Relaxed crystal structures

RbCuHfTe3 (Cmcm), relaxed in r2SCAN:
{"group": "Cmcm", "cell": {"a": 4.149, "b": 16.383, "c": 10.921}, "sites": [["Rb", "4c", 0, 0.7491, 0.25], ["Cu", "4c", 0, 0.4678, 0.25], ["Hf", "4a", 0, 0, 0], ["Te", "4c", 0, 0.0644, 0.25], ["Te", "8f", 0, 0.3805, 0.0526]]}

RbCuHf2Te5 (Cmcm), relaxed in r2SCAN:
{"group": "Cmcm", "cell": {"a": 4.086, "b": 16.727, "c": 17.487}, "sites": [["Rb", "4c", 0, 0.9659, 0.25], ["Cu", "4c", 0, 0.6848, 0.25], ["Hf", "8f", 0, 0.2137, 0.0994], ["Te", "4c", 0, 0.2835, 0.25], ["Te", "8f", 0, 0.5963, 0.1279], ["Te", "8f", 0, 0.8322, 0.061]]}

RbCuHf2Te5 (P21/m), relaxed in r2SCAN:
{"group": "P2_1/m", "cell": {"a": 17.958, "b": 4.106, "c": 9.838, "beta": 123.48}, "sites": [["Rb", "2e", 0.1574, 0.25, 0.4803], ["Cu", "2e", 0.9359, 0.25, 0.9761], ["Hf", "2e", 0.2107, 0.25, 0.0472], ["Hf", "2e", 0.592, 0.25, 0.9759], ["Te", "2e", 0.0247, 0.25, 0.8293], ["Te", "2e", 0.7695, 0.25, 0.7333], ["Te", "2e", 0.7847, 0.25, 0.1639], ["Te", "2e", 0.4116, 0.25, 0.231], ["Te", "2e", 0.3997, 0.25, 0.8015]]}

RbCuTa2Te5 (P21/m), relaxed in r2SCAN:
{"group": "P2_1/m", "cell": {"a": 17.175, "b": 3.825, "c": 9.833, "beta": 119.95}, "sites": [["Rb", "2e", 0.1515, 0.25, 0.4977], ["Cu", "2e", 0.935, 0.25, 0.9719], ["Ta", "2e", 0.2118, 0.25, 0.0497], ["Ta", "2e", 0.5711, 0.25, 1.0019], ["Te", "2e", 0.0321, 0.25, 0.8268], ["Te", "2e", 0.7743, 0.25, 0.7358], ["Te", "2e", 0.7651, 0.25, 0.1444], ["Te", "2e", 0.4016, 0.25, 0.1905], ["Te", "2e", 0.3942, 0.25, 0.764]]}

Rb2Cu2Hf5Te10 (C2/m), no spin, relaxed in r2SCAN:
{"group": "C2/m", "cell": {"a": 7.02, "b": 20.38, "c": 9.685, "beta": 75.07}, "sites": [["Rb", "4h", 0, 0.1199, 0.5], ["Cu", "4i", 0.6106, 0, 0.1524], ["Hf", "2a", 0, 0, 0], ["Hf", "4g", 0, 0.199, 0], ["Hf", "4g", 0, 0.4032, 0], ["Te", "4i", 0.2364, 0, 0.2054], ["Te", "8j", 0.2744, 0.2003, 0.1789], ["Te", "8j", 0.7702, 0.1057, 0.195]]}
